Relaxed structures from a DFT study of an O vacancy holding one H in amorphous In-Zn oxide (In:Zn = 1:1)

They can include metastable forms and reference structures, such as a clean host or a free molecule. Learned potentials proposed many of the starting structures, and made any amorphous part.

A periodic cell (HIn36O89Zn36, charge +1), relaxed in r2SCAN:
162
Lattice="12.7562 0 0 0 12.7562 0 0 0 12.7562" pbc="T T T"
O 0.502 7.081 0.142
In 8.456 5.972 0.152
In 4.69 7.683 0.23
O 10.896 12.336 0.343
In 8.985 0.868 0.368
O 2.173 3.834 0.522
O 6.872 1.604 0.606
O 6.916 7.269 0.744
O 3.917 11.151 0.758
O 3.503 1.1 0.888
Zn 4.151 4.392 0.877
In 5.486 12.707 0.937
O 10.409 6.168 1.034
In 10.918 4.143 1.233
In 11.091 10.368 1.175
In 2.077 12.279 1.164
O 10.398 2.138 1.286
O 3.701 6.15 1.278
O 9.166 9.502 1.312
O 0.542 10.617 1.338
O 6.662 10.899 1.254
O 8.134 4.416 1.517
Zn 11.815 0.774 1.573
O 0.86 1.281 1.93
Zn 6.823 3.059 1.896
In 0.199 6.817 2.239
O 4.92 8.344 2.238
O 8.616 0.28 2.316
Zn 5.011 10.256 2.256
O 4.952 3.436 2.442
O 12.739 4.665 2.382
O 11.739 8.5 2.368
In 1.637 3.376 2.459
Zn 4.018 1.75 2.704
In 8.272 11.026 2.671
In 6.772 7.445 2.848
O 1.822 7.996 2.828
O 5.144 0.257 3.096
In 3.555 6.984 3.191
In 0.979 9.809 3.182
In 9.834 8.537 3.288
O 10.359 10.648 3.26
O 10.357 3.766 3.392
Zn 8.669 4.75 3.386
O 8.708 6.709 3.366
O 2.065 11.732 3.362
In 9.735 1.682 3.452
O 11.503 0.433 3.601
O 7.689 9.195 3.589
O 7.633 2.502 3.674
O 5.427 6.097 3.916
Zn 6.795 0.635 3.996
O 2.552 2.068 3.96
O 2.607 4.854 4.016
In 0.815 0.717 4.078
Zn 4.606 4.315 4.132
O 4.925 10.33 4.167
In 11.961 4.519 4.445
Zn 3.831 11.84 4.365
O 0.026 6.447 4.502
O 7.7 11.777 4.62
Zn 11.285 11.475 4.719
O 12.673 9.702 4.93
O 0.203 2.697 5.016
In 6.644 9.95 5.323
Zn 8.69 6.811 5.354
O 3.325 7.544 5.44
O 8.493 4.847 5.491
Zn 1.801 6.353 5.487
O 10.072 8.213 5.515
O 9.537 1.613 5.638
Zn 5.215 6.982 5.641
Zn 12.012 7.929 5.593
In 7.775 2.894 5.749
In 2.236 3.32 5.764
O 7.015 7.79 5.757
O 4.495 3.41 5.942
O 0.464 12.365 5.871
O 6.709 1.088 6.028
O 3.658 12.696 6.107
Zn 11.367 2.224 6.249
Zn 4.822 1.461 6.308
Zn 1.044 10.43 6.255
O 11.254 4.252 6.41
O 10.447 11.432 6.478
In 8.536 12.466 6.47
O 1.724 5.016 6.906
Zn 1.928 0.267 6.997
Zn 9.763 9.567 6.981
O 5.325 9.836 7.038
O 8.012 10.413 6.982
Zn 3.692 8.673 7.073
O 2.653 10.346 7.243
Zn 9.6 4.563 7.271
O 12.573 7.13 7.273
O 2.008 2.157 7.537
Zn 12.541 5.239 7.483
O 5.39 6.406 7.458
Zn 7.295 6.955 7.476
O 7.097 3.361 7.696
In 5.293 4.404 7.771
O 11.471 1.294 7.899
O 12.739 10.049 7.925
In 4.409 11.546 7.966
In 11.877 11.953 7.961
O 8.8 6.019 8.166
O 4.863 0.955 8.3
Zn 6.857 9.79 8.378
O 8.244 0.397 8.512
Zn 6.705 1.61 8.513
O 1.026 12.634 8.746
Zn 1.949 4.744 8.903
In 12.138 8.247 8.928
O 10.149 9.003 8.912
Zn 3.454 2.047 8.992
O 9.685 3.427 9.024
O 12.742 4.062 9.039
O 3.701 8.136 8.975
Zn 1.748 10.216 8.978
In 0.392 1.991 9.135
O 3.748 3.97 9.084
O 7.288 8.079 9.133
O 5.936 11.075 9.433
In 9.977 1.315 9.519
Zn 7.982 4.375 9.558
O 6.231 5.176 9.697
In 5.478 7.271 9.669
In 9.19 7.238 9.815
O 3.238 11.241 9.842
O 10.933 11.963 9.87
H 6.542 2.366 10.099
O 11.289 6.674 10.19
O 0.959 8.877 10.189
In 11.075 4.392 10.393
In 7.404 12.172 10.406
O 2.232 1.794 10.496
O 1.722 5.658 10.542
Zn 10.218 10.283 10.539
Zn 2.047 12.619 10.459
In 2.541 7.497 10.601
O 11.723 1.762 10.695
Zn 4.667 4.614 10.752
O 8.628 0.985 11.139
O 9.039 5.135 11.057
O 4.382 6.486 11.262
O 8.485 10.655 11.259
In 4.529 10.661 11.388
Zn 11.958 12.693 11.447
Zn 6.083 1.957 11.609
O 5.627 12.643 11.579
O 5.763 8.998 11.652
O 9.108 7.802 11.803
O 1.046 11.92 11.938
O 11.556 9.481 11.992
O 4.698 3.288 12.093
O 2.981 8.968 12.077
Zn 2.907 2.33 12.224
O 11.99 4.392 12.216
In 0.968 9.662 12.209
Zn 1.027 5.154 12.269
In 11.255 7.341 12.253
In 7.673 9.268 12.6

A periodic cell (HIn36O89Zn36, charge +1), relaxed in HSE06:
162
Lattice="12.7562 0 0 0 12.7562 0 0 0 12.7562" pbc="T T T"
In 8.443 5.967 0.15
O 0.464 7.02 0.182
In 4.722 7.701 0.204
In 8.989 0.87 0.379
O 10.906 12.322 0.361
O 6.876 1.6 0.615
O 2.173 3.836 0.551
O 6.936 7.291 0.734
O 3.919 11.168 0.766
O 3.498 1.094 0.889
Zn 4.144 4.397 0.89
In 5.49 12.717 0.946
O 10.389 6.106 0.988
In 10.972 4.125 1.21
In 11.103 10.359 1.19
In 2.085 12.277 1.173
O 10.394 2.147 1.279
O 3.745 6.179 1.259
O 9.166 9.537 1.32
O 0.555 10.595 1.346
O 6.68 10.95 1.292
O 8.034 4.467 1.533
Zn 11.802 0.771 1.591
O 0.86 1.269 1.935
Zn 6.803 3.053 1.91
O 4.941 8.361 2.217
O 8.655 0.279 2.318
In 0.195 6.814 2.265
O 11.698 8.462 2.343
Zn 5.048 10.27 2.264
O 12.74 4.655 2.391
In 1.629 3.373 2.473
O 4.928 3.432 2.451
Zn 4.007 1.742 2.706
In 8.289 11.038 2.688
In 6.785 7.458 2.824
O 1.815 7.982 2.857
O 5.145 0.264 3.103
In 3.585 7.027 3.155
In 1.017 9.814 3.182
O 8.712 6.733 3.348
In 9.832 8.557 3.3
O 10.376 10.647 3.267
O 10.354 3.768 3.373
Zn 8.68 4.771 3.356
O 2.071 11.728 3.358
In 9.732 1.694 3.452
O 11.502 0.454 3.612
O 7.69 9.202 3.591
O 7.634 2.483 3.677
O 5.429 6.118 3.89
Zn 6.796 0.626 4.012
O 2.533 2.071 3.958
O 2.596 4.845 4.017
In 0.813 0.721 4.07
Zn 4.585 4.337 4.125
O 4.943 10.334 4.179
In 11.945 4.502 4.444
Zn 3.838 11.837 4.377
O 0.014 6.419 4.502
O 7.715 11.777 4.634
Zn 11.287 11.49 4.728
O 12.704 9.679 4.909
O 0.201 2.703 5.013
Zn 8.688 6.817 5.326
In 6.651 9.952 5.331
Zn 1.834 6.314 5.432
O 3.344 7.539 5.414
O 8.495 4.845 5.484
O 10.077 8.218 5.505
O 9.536 1.611 5.63
Zn 5.232 6.983 5.624
Zn 12.017 7.914 5.593
In 7.79 2.888 5.733
In 2.225 3.312 5.769
O 7.027 7.797 5.769
O 0.466 12.369 5.846
O 4.477 3.4 5.937
O 6.719 1.09 6.038
O 3.66 12.687 6.123
Zn 4.826 1.452 6.312
Zn 11.363 2.216 6.257
Zn 1.013 10.44 6.267
O 11.242 4.244 6.405
O 10.449 11.442 6.491
In 8.539 12.462 6.482
O 1.714 5.014 6.888
Zn 1.916 0.263 6.995
Zn 3.67 8.699 7.037
Zn 9.76 9.568 6.982
O 5.317 9.846 7.039
O 8.007 10.413 6.987
O 2.639 10.363 7.249
Zn 9.591 4.568 7.274
O 12.528 7.128 7.294
O 5.422 6.346 7.417
O 1.988 2.152 7.534
Zn 12.542 5.23 7.462
Zn 7.317 6.945 7.473
O 7.11 3.352 7.67
In 5.296 4.357 7.755
O 11.473 1.288 7.91
O 12.714 10.053 7.93
In 4.41 11.548 7.977
In 11.862 11.953 7.988
O 8.816 6.027 8.186
O 4.86 0.963 8.302
Zn 6.844 9.784 8.388
O 8.267 0.399 8.519
Zn 6.717 1.596 8.489
O 1.018 12.626 8.747
Zn 1.944 4.758 8.901
O 3.672 8.068 8.917
In 12.127 8.244 8.938
O 10.143 8.985 8.922
Zn 3.438 2.054 8.985
O 12.744 4.067 9.044
Zn 1.732 10.232 8.975
In 0.385 1.995 9.143
O 9.699 3.431 9.053
O 3.742 3.975 9.059
O 7.247 8.057 9.143
O 5.949 11.109 9.418
In 9.986 1.32 9.537
In 5.439 7.181 9.547
Zn 7.98 4.368 9.565
O 6.209 5.13 9.665
In 9.172 7.242 9.837
O 3.247 11.239 9.853
O 10.93 11.944 9.877
H 6.583 2.355 10.104
O 11.28 6.687 10.221
O 0.954 8.876 10.183
In 11.07 4.441 10.383
In 7.406 12.176 10.419
O 2.229 1.791 10.497
Zn 10.205 10.271 10.542
Zn 2.042 12.62 10.458
O 1.769 5.67 10.554
In 2.555 7.517 10.593
O 11.739 1.72 10.686
Zn 4.635 4.625 10.743
O 9.014 5.168 11.05
O 8.652 0.957 11.155
O 4.42 6.527 11.229
O 8.47 10.648 11.246
In 4.527 10.698 11.413
Zn 11.949 12.672 11.456
Zn 6.07 1.967 11.624
O 5.636 12.646 11.592
O 5.764 9.092 11.744
O 9.118 7.818 11.815
O 11.575 9.477 12.013
O 1.06 11.912 11.95
O 4.684 3.303 12.086
O 2.959 8.969 12.071
Zn 2.899 2.339 12.234
O 12.002 4.329 12.181
In 0.972 9.692 12.192
Zn 1.019 5.152 12.261
In 11.245 7.354 12.282
In 7.687 9.287 12.612

A periodic cell (In36O90Zn36), relaxed in r2SCAN:
162
Lattice="12.7562 0 0 0 12.7562 0 0 0 12.7562" pbc="T T T"
In 8.306 5.947 0.029
O 0.474 7.155 0.21
In 8.961 0.934 0.334
In 4.745 7.608 0.255
O 10.883 12.351 0.33
O 2.125 3.841 0.592
O 6.848 1.623 0.669
O 3.914 11.115 0.706
O 6.938 7.395 0.767
O 3.459 1.065 0.886
Zn 4.092 4.404 0.922
In 5.447 12.709 0.937
In 10.805 4.187 1.065
O 10.301 6.219 1.1
In 11.135 10.368 1.104
In 2.032 12.247 1.128
O 0.621 10.493 1.236
O 6.653 10.908 1.212
O 10.397 2.162 1.256
O 3.622 6.171 1.28
O 9.219 9.537 1.283
Zn 11.789 0.785 1.575
O 7.621 4.784 1.697
Zn 6.726 3.115 1.911
O 0.817 1.306 1.969
O 8.666 0.262 2.248
Zn 5.039 10.215 2.22
In 0.111 6.786 2.328
O 4.932 8.3 2.267
O 12.617 4.678 2.425
O 11.772 8.547 2.423
In 1.509 3.393 2.505
O 4.833 3.397 2.47
In 8.29 11.041 2.619
Zn 3.902 1.72 2.709
In 6.808 7.373 2.902
O 1.761 7.956 2.925
O 5.057 0.237 3.09
In 3.536 7.007 3.223
In 0.889 9.792 3.186
O 10.397 10.681 3.23
O 10.22 3.788 3.321
In 9.839 8.594 3.319
O 1.983 11.721 3.344
In 9.699 1.693 3.41
Zn 8.593 4.86 3.372
O 8.776 6.799 3.501
O 7.668 9.228 3.521
O 11.464 0.448 3.613
O 7.58 2.409 3.589
Zn 6.725 0.611 3.956
O 2.464 2.07 3.997
O 2.525 4.876 4.043
O 5.352 6.091 3.975
In 0.757 0.719 4.097
Zn 4.517 4.323 4.109
O 4.875 10.329 4.122
Zn 3.766 11.818 4.355
In 11.761 4.535 4.473
O 12.679 6.434 4.576
O 7.692 11.793 4.561
Zn 11.236 11.491 4.743
O 0.099 2.749 5.04
O 12.68 9.719 4.995
In 6.624 9.965 5.253
O 8.373 4.866 5.397
Zn 1.73 6.383 5.528
Zn 8.793 6.82 5.517
O 10.077 8.345 5.536
O 9.501 1.614 5.605
In 7.752 2.906 5.619
O 3.313 7.522 5.573
Zn 5.182 6.933 5.745
O 6.924 7.82 5.692
Zn 11.976 7.956 5.67
In 2.139 3.347 5.755
O 4.418 3.35 5.875
O 0.446 12.38 5.914
O 6.684 1.096 5.965
O 3.612 12.68 6.123
Zn 4.819 1.413 6.298
Zn 11.27 2.283 6.278
Zn 1.032 10.433 6.336
In 8.482 12.518 6.441
O 11.052 4.285 6.473
O 10.427 11.496 6.51
O 1.657 5.021 6.93
O 8.001 10.478 6.926
Zn 1.899 0.311 7.014
Zn 9.749 9.618 7.044
O 5.293 9.995 6.964
Zn 3.758 8.726 7.136
O 12.602 7.144 7.325
Zn 7.261 7.042 7.449
O 2.624 10.328 7.356
O 2.019 2.194 7.549
Zn 9.316 4.53 7.453
Zn 12.42 5.236 7.487
O 7.174 3.463 7.551
In 5.285 4.291 7.569
O 5.498 6.285 7.605
O 9.047 6.402 7.726
O 11.434 1.348 7.926
O 12.718 10.087 8.033
In 4.348 11.607 8.007
In 11.853 11.995 7.989
O 4.901 1.027 8.31
Zn 6.787 9.927 8.285
O 8.184 0.472 8.511
Zn 6.742 1.82 8.592
O 1.004 12.686 8.781
Zn 1.965 4.761 8.892
Zn 3.485 2.115 9.004
O 0.013 4.084 9.048
O 3.85 4.057 9.033
O 4.06 8.24 9.037
In 12.132 8.215 9.002
O 7.365 8.276 8.977
O 10.189 9.053 8.956
In 0.399 2.023 9.126
Zn 1.679 10.274 9.088
O 9.608 3.533 9.173
In 9.934 1.358 9.518
O 5.869 11.097 9.47
In 9.113 7.24 9.7
O 3.189 11.288 9.911
O 10.909 12.057 9.911
In 5.824 7.4 9.977
O 6.417 3.05 10.142
O 11.157 6.562 10.172
O 1.05 8.755 10.2
Zn 8.071 4.045 10.381
In 2.78 7.459 10.43
In 7.377 12.194 10.396
O 2.234 1.901 10.472
In 11.181 4.238 10.517
O 1.8 5.706 10.531
O 7.432 5.933 10.527
Zn 2.044 12.706 10.517
Zn 10.246 10.312 10.555
O 11.668 1.919 10.694
Zn 4.875 4.459 10.686
O 8.546 1.059 11.113
O 4.576 6.322 11.228
O 8.488 10.689 11.252
In 4.534 10.64 11.382
Zn 11.957 0.049 11.469
O 5.804 8.964 11.614
O 5.624 12.701 11.574
Zn 6.021 1.992 11.703
O 9.119 7.751 11.75
O 9.374 4.301 11.893
O 11.58 9.389 11.956
O 0.997 12.238 12.012
O 3.079 8.809 12.065
O 4.599 3.305 12.174
In 11.178 7.223 12.239
Zn 2.842 2.344 12.267
O 12.143 4.62 12.274
Zn 1.19 5.257 12.307
In 0.996 9.178 12.346
In 7.729 9.264 12.598

A periodic cell (HIn36O89Zn36, charge +1), relaxed in r2SCAN:
162
Lattice="12.7562 0 0 0 12.7562 0 0 0 12.7562" pbc="T T T"
In 8.453 5.993 0.122
O 0.492 7.087 0.113
In 4.7 7.663 0.231
O 10.85 12.351 0.351
In 8.982 0.816 0.495
O 6.913 1.577 0.493
O 2.159 3.823 0.521
O 6.91 7.252 0.738
O 3.9 11.14 0.778
O 3.502 1.099 0.881
Zn 4.139 4.372 0.867
In 5.477 12.703 0.923
O 10.397 6.219 1.011
In 10.828 4.168 1.246
In 11.084 10.364 1.182
In 2.077 12.281 1.167
O 10.389 2.123 1.347
O 3.701 6.134 1.271
O 9.153 9.504 1.302
O 0.529 10.628 1.341
O 6.667 10.905 1.262
O 8.25 4.358 1.43
Zn 11.817 0.776 1.585
Zn 6.87 3.04 1.815
O 0.859 1.269 1.93
In 0.203 6.827 2.21
O 4.918 8.331 2.237
Zn 4.994 10.245 2.252
O 8.531 0.309 2.448
O 5.006 3.426 2.399
O 12.724 4.682 2.356
O 11.725 8.495 2.352
In 1.614 3.375 2.461
Zn 4.034 1.759 2.692
In 8.259 10.998 2.699
In 6.766 7.42 2.839
O 1.832 8.004 2.789
O 5.177 0.273 3.066
In 3.548 6.964 3.183
In 1.005 9.816 3.177
O 10.344 10.636 3.249
In 9.822 8.495 3.262
O 10.36 3.805 3.412
Zn 8.599 4.673 3.405
O 8.687 6.645 3.364
O 2.082 11.733 3.365
In 9.757 1.723 3.506
O 11.501 0.43 3.616
O 7.695 9.153 3.588
O 7.682 2.649 3.667
Zn 6.855 0.628 3.937
O 2.565 2.063 3.941
O 5.43 6.08 3.908
O 2.625 4.842 3.994
In 0.827 0.708 4.079
Zn 4.639 4.285 4.104
O 4.932 10.333 4.159
In 11.982 4.554 4.426
Zn 3.864 11.861 4.365
O 0.051 6.474 4.487
O 7.697 11.725 4.642
Zn 11.258 11.467 4.712
O 12.668 9.713 4.91
O 0.224 2.716 4.975
Zn 8.684 6.795 5.345
In 6.64 9.929 5.326
O 3.329 7.537 5.42
Zn 1.807 6.353 5.484
O 10.064 8.207 5.5
O 8.464 4.842 5.563
Zn 5.218 6.967 5.628
Zn 12.009 7.94 5.581
O 9.537 1.631 5.671
In 2.266 3.319 5.748
In 7.754 2.887 5.806
O 7.016 7.777 5.764
O 6.73 1.074 5.911
O 4.517 3.401 5.926
O 0.487 12.359 5.87
O 3.692 12.699 6.116
Zn 11.393 2.25 6.2
Zn 1.056 10.421 6.233
Zn 4.896 1.45 6.361
O 11.278 4.268 6.388
O 10.431 11.445 6.477
In 8.489 12.474 6.494
O 1.735 5.014 6.896
Zn 1.957 0.265 6.988
Zn 9.751 9.576 6.965
O 5.315 9.806 7.028
O 8.001 10.416 7.007
Zn 3.687 8.649 7.068
O 2.656 10.329 7.225
Zn 9.629 4.581 7.256
O 12.558 7.137 7.265
O 2.035 2.158 7.522
Zn 12.555 5.248 7.475
O 5.372 6.401 7.451
Zn 7.284 6.93 7.477
O 11.548 1.3 7.827
O 7.042 3.295 7.774
In 5.271 4.397 7.763
O 12.745 10.035 7.906
In 11.909 11.944 7.923
In 4.404 11.531 7.958
O 8.787 6 8.181
O 4.902 0.947 8.322
Zn 6.837 9.756 8.368
O 8.234 0.448 8.553
O 1.038 12.633 8.727
Zn 6.647 1.751 8.934
Zn 1.944 4.75 8.903
In 12.119 8.255 8.92
O 10.131 9.022 8.915
Zn 3.477 2.037 8.99
O 9.701 3.432 9.001
O 12.741 4.067 9.027
O 3.657 8.115 8.977
Zn 1.761 10.172 8.962
In 0.436 2 9.11
O 3.731 3.97 9.082
O 7.27 8.059 9.135
In 10.058 1.322 9.366
O 5.895 11.016 9.43
Zn 7.974 4.394 9.524
O 6.213 5.182 9.695
In 5.448 7.262 9.657
In 9.18 7.24 9.808
O 3.215 11.219 9.834
O 10.924 11.989 9.831
O 11.282 6.685 10.187
O 0.939 8.869 10.191
In 7.313 12.203 10.35
In 11.078 4.397 10.388
Zn 2.035 12.603 10.445
O 2.238 1.78 10.484
Zn 10.172 10.322 10.515
O 11.737 1.762 10.638
O 1.704 5.633 10.558
In 2.508 7.477 10.626
Zn 4.653 4.612 10.748
O 9.034 5.157 11.026
H 8.192 1.853 11.088
O 8.812 1.099 11.182
O 4.362 6.482 11.262
O 8.478 10.814 11.311
Zn 5.97 1.93 11.448
In 4.484 10.623 11.396
Zn 11.938 12.715 11.431
O 5.564 12.581 11.579
O 5.763 8.992 11.662
O 9.086 7.855 11.777
O 1.018 11.936 11.935
O 11.538 9.519 11.981
O 4.678 3.264 12.072
O 2.967 8.972 12.074
Zn 2.878 2.32 12.219
O 11.942 4.362 12.235
In 11.243 7.381 12.238
In 0.954 9.687 12.196
Zn 0.982 5.129 12.276
In 7.663 9.318 12.585

A periodic cell (HIn36O89Zn36, charge +1), relaxed in HSE06:
162
Lattice="12.7562 0 0 0 12.7562 0 0 0 12.7562" pbc="T T T"
In 8.445 5.985 0.122
O 0.459 7.042 0.151
In 4.74 7.669 0.205
O 10.852 12.341 0.368
In 8.987 0.823 0.508
O 6.917 1.565 0.512
O 2.159 3.826 0.546
O 6.926 7.259 0.733
O 3.896 11.151 0.791
O 3.496 1.09 0.882
Zn 4.132 4.376 0.881
In 5.479 12.706 0.93
O 10.382 6.164 0.967
In 10.878 4.155 1.23
In 11.093 10.354 1.195
In 2.082 12.279 1.176
O 10.388 2.133 1.343
O 3.741 6.159 1.252
O 9.151 9.537 1.309
O 0.538 10.605 1.35
O 6.684 10.944 1.296
O 8.182 4.385 1.438
Zn 11.806 0.773 1.602
Zn 6.851 3.037 1.826
O 0.858 1.258 1.935
In 0.197 6.828 2.235
O 4.937 8.343 2.215
O 11.679 8.456 2.326
Zn 5.027 10.254 2.255
O 4.986 3.424 2.412
O 12.727 4.677 2.366
O 8.567 0.306 2.453
In 1.605 3.375 2.469
Zn 4.026 1.752 2.692
In 8.273 11.007 2.715
In 6.777 7.433 2.819
O 1.824 7.993 2.819
O 5.181 0.28 3.07
In 3.574 6.999 3.149
In 1.046 9.824 3.179
O 8.688 6.666 3.346
In 9.817 8.515 3.277
O 10.357 10.634 3.254
O 10.366 3.807 3.394
Zn 8.613 4.688 3.376
O 2.087 11.733 3.363
In 9.757 1.735 3.503
O 11.502 0.45 3.625
O 7.696 9.158 3.59
O 7.689 2.632 3.669
Zn 6.864 0.625 3.942
O 2.547 2.073 3.935
O 5.431 6.1 3.884
O 2.618 4.844 3.994
In 0.825 0.715 4.071
Zn 4.617 4.307 4.102
O 4.946 10.335 4.166
In 11.971 4.539 4.429
Zn 3.874 11.859 4.375
O 0.04 6.449 4.489
Zn 11.257 11.483 4.718
O 7.707 11.724 4.652
O 12.699 9.691 4.888
O 0.224 2.721 4.974
Zn 8.68 6.801 5.318
In 6.644 9.932 5.331
Zn 1.842 6.311 5.429
O 3.345 7.535 5.396
O 10.071 8.212 5.489
O 8.471 4.841 5.557
Zn 5.231 6.971 5.614
Zn 12.016 7.926 5.583
O 9.541 1.632 5.659
In 7.773 2.882 5.787
In 2.256 3.308 5.756
O 7.026 7.785 5.776
O 0.487 12.368 5.85
O 6.745 1.075 5.916
O 4.494 3.387 5.923
O 3.692 12.69 6.13
Zn 11.391 2.244 6.211
Zn 1.024 10.435 6.245
Zn 4.906 1.434 6.364
O 11.271 4.263 6.386
O 10.429 11.456 6.485
In 8.486 12.47 6.504
O 1.728 5.009 6.88
Zn 1.947 0.258 6.99
Zn 3.661 8.678 7.034
Zn 9.746 9.578 6.964
O 5.304 9.818 7.023
O 7.995 10.415 7.008
O 2.638 10.348 7.236
Zn 9.623 4.585 7.258
O 12.516 7.135 7.287
O 5.404 6.336 7.41
O 2.012 2.151 7.524
Zn 12.56 5.241 7.459
Zn 7.303 6.913 7.472
O 7.057 3.288 7.738
In 5.275 4.347 7.75
O 11.547 1.296 7.842
O 12.712 10.042 7.907
In 11.889 11.948 7.945
In 4.403 11.53 7.973
O 8.806 6.009 8.198
O 4.895 0.952 8.323
Zn 6.821 9.746 8.369
O 8.259 0.441 8.56
O 1.03 12.616 8.733
Zn 6.667 1.744 8.912
Zn 1.942 4.762 8.906
O 3.637 8.046 8.917
In 12.11 8.253 8.931
O 10.125 9.007 8.924
Zn 3.462 2.042 8.985
O 9.719 3.437 9.029
O 12.746 4.072 9.038
Zn 1.728 10.215 8.962
In 0.429 2.002 9.121
O 3.727 3.973 9.063
O 7.231 8.036 9.141
In 10.064 1.328 9.385
O 5.903 11.037 9.413
Zn 7.978 4.391 9.53
In 5.413 7.175 9.54
O 6.196 5.136 9.666
In 9.163 7.247 9.828
O 3.221 11.219 9.849
O 10.92 11.974 9.837
O 11.272 6.7 10.216
O 0.934 8.876 10.183
In 11.075 4.442 10.382
In 7.302 12.206 10.36
O 2.234 1.78 10.486
Zn 10.153 10.316 10.51
Zn 2.033 12.607 10.453
O 11.75 1.724 10.632
O 1.742 5.658 10.566
In 2.525 7.505 10.607
Zn 4.632 4.618 10.743
O 9.016 5.185 11.022
H 8.2 1.824 11.092
O 8.825 1.084 11.201
O 4.397 6.519 11.227
O 8.462 10.81 11.296
In 4.474 10.647 11.425
Zn 11.927 12.694 11.44
Zn 5.983 1.944 11.466
O 5.567 12.568 11.597
O 9.091 7.871 11.787
O 5.766 9.075 11.751
O 1.029 11.927 11.95
O 11.554 9.515 12.003
O 4.671 3.278 12.07
O 2.948 8.979 12.061
Zn 2.879 2.329 12.229
O 11.954 4.314 12.207
In 0.955 9.707 12.184
Zn 0.976 5.138 12.269
In 11.234 7.393 12.263
In 7.676 9.339 12.596

A periodic cell (HIn36O89Zn36, charge +1), relaxed in r2SCAN:
162
Lattice="12.7562 0 0 0 12.7562 0 0 0 12.7562" pbc="T T T"
O 0.513 7.065 0.135
In 8.473 5.993 0.162
In 4.694 7.678 0.246
In 8.989 0.869 0.375
O 10.893 12.338 0.351
O 6.874 1.611 0.534
O 2.198 3.826 0.518
O 6.917 7.276 0.738
O 3.915 11.162 0.759
O 3.502 1.108 0.88
Zn 4.17 4.395 0.854
In 5.471 12.744 0.86
O 10.429 6.194 1.04
In 10.892 4.151 1.243
In 11.091 10.365 1.174
O 6.659 10.929 1.215
In 2.082 12.287 1.171
O 10.402 2.131 1.306
O 3.716 6.147 1.298
O 9.157 9.508 1.296
O 0.548 10.636 1.344
O 8.177 4.402 1.492
Zn 11.818 0.771 1.583
O 0.864 1.278 1.946
Zn 6.841 3.051 1.851
In 0.191 6.817 2.226
O 4.926 8.371 2.24
O 8.578 0.303 2.333
Zn 5.023 10.293 2.258
O 4.973 3.435 2.42
O 12.742 4.659 2.374
O 11.739 8.51 2.363
In 1.642 3.366 2.453
Zn 4.03 1.757 2.688
In 8.263 11.028 2.652
In 6.777 7.445 2.841
O 1.814 7.999 2.827
O 5.156 0.263 3.071
In 3.559 7.011 3.192
In 0.984 9.818 3.183
O 10.342 10.646 3.243
In 9.827 8.527 3.271
O 10.353 3.778 3.397
Zn 8.634 4.719 3.402
O 8.704 6.691 3.362
O 2.086 11.737 3.387
In 9.739 1.694 3.461
O 11.502 0.426 3.615
O 7.686 9.196 3.57
O 7.649 2.551 3.662
Zn 6.841 0.629 3.926
O 5.434 6.098 3.898
O 2.576 2.043 3.976
O 2.601 4.828 4.007
In 0.815 0.715 4.091
Zn 4.606 4.323 4.097
O 4.941 10.36 4.176
In 11.962 4.523 4.435
Zn 3.851 11.871 4.379
O 0.02 6.455 4.489
O 7.721 11.771 4.617
Zn 11.245 11.468 4.711
O 12.656 9.724 4.922
O 0.204 2.7 5.013
In 6.662 9.942 5.316
Zn 8.706 6.793 5.355
O 3.333 7.512 5.416
O 8.465 4.837 5.513
Zn 1.785 6.357 5.468
O 10.069 8.219 5.5
O 9.526 1.616 5.642
Zn 5.248 6.976 5.618
Zn 12.007 7.94 5.578
In 2.229 3.342 5.744
In 7.756 2.876 5.768
O 7.043 7.78 5.752
O 4.496 3.424 5.933
O 0.517 12.376 5.893
O 6.674 1.079 5.955
Zn 4.845 1.506 6.125
Zn 11.355 2.238 6.249
Zn 1.042 10.434 6.248
O 3.753 12.709 6.215
O 11.239 4.261 6.398
O 10.449 11.448 6.483
In 8.508 12.487 6.486
O 1.708 5.031 6.895
Zn 1.958 0.283 7.019
Zn 9.768 9.579 6.967
O 5.343 9.729 7.027
O 8.015 10.426 6.977
Zn 3.698 8.574 7.084
O 2.663 10.273 7.207
Zn 9.583 4.555 7.277
O 12.568 7.141 7.259
O 2.043 2.176 7.518
Zn 12.52 5.249 7.469
O 5.361 6.449 7.454
Zn 7.28 6.958 7.489
O 7.05 3.334 7.71
In 5.298 4.447 7.769
O 11.479 1.305 7.894
O 0.005 10.056 7.934
In 4.394 11.407 7.933
In 11.894 11.961 7.956
O 8.79 6.016 8.173
Zn 6.891 9.774 8.372
O 8.225 0.457 8.507
O 4.795 0.789 8.727
O 1.029 12.671 8.742
Zn 1.927 4.785 8.886
In 12.132 8.251 8.919
O 10.149 9.01 8.9
Zn 6.839 1.859 8.957
Zn 3.397 2.141 8.98
O 9.673 3.434 9.028
O 12.733 4.066 9.023
O 3.671 8.137 9.011
Zn 1.776 10.132 8.965
In 0.386 2.001 9.146
O 3.739 4.028 9.067
O 7.298 8.075 9.145
O 5.927 11.039 9.404
In 9.986 1.313 9.511
Zn 7.978 4.391 9.61
H 4.939 0.484 9.652
O 6.234 5.223 9.689
In 5.475 7.329 9.724
In 9.197 7.239 9.812
O 3.213 11.194 9.831
O 10.947 11.968 9.866
O 11.294 6.675 10.181
O 0.946 8.848 10.202
In 11.077 4.389 10.395
In 7.388 12.181 10.377
Zn 2.05 12.608 10.438
O 2.219 1.793 10.503
Zn 10.214 10.294 10.526
O 1.71 5.631 10.556
In 2.517 7.47 10.648
O 11.716 1.773 10.699
Zn 4.682 4.626 10.743
O 8.637 0.991 11.141
O 9.056 5.15 11.07
O 8.468 10.66 11.223
O 4.369 6.481 11.284
In 4.497 10.625 11.396
Zn 6.236 2.061 11.46
O 5.546 12.625 11.49
Zn 11.957 12.704 11.452
O 5.757 8.966 11.624
O 9.117 7.815 11.798
O 1.049 11.931 11.934
O 11.56 9.491 11.989
O 4.75 3.289 12.071
O 2.975 8.971 12.091
Zn 2.954 2.336 12.202
O 11.973 4.383 12.226
In 11.271 7.347 12.24
In 0.966 9.697 12.198
Zn 1.017 5.122 12.284
In 7.672 9.277 12.577
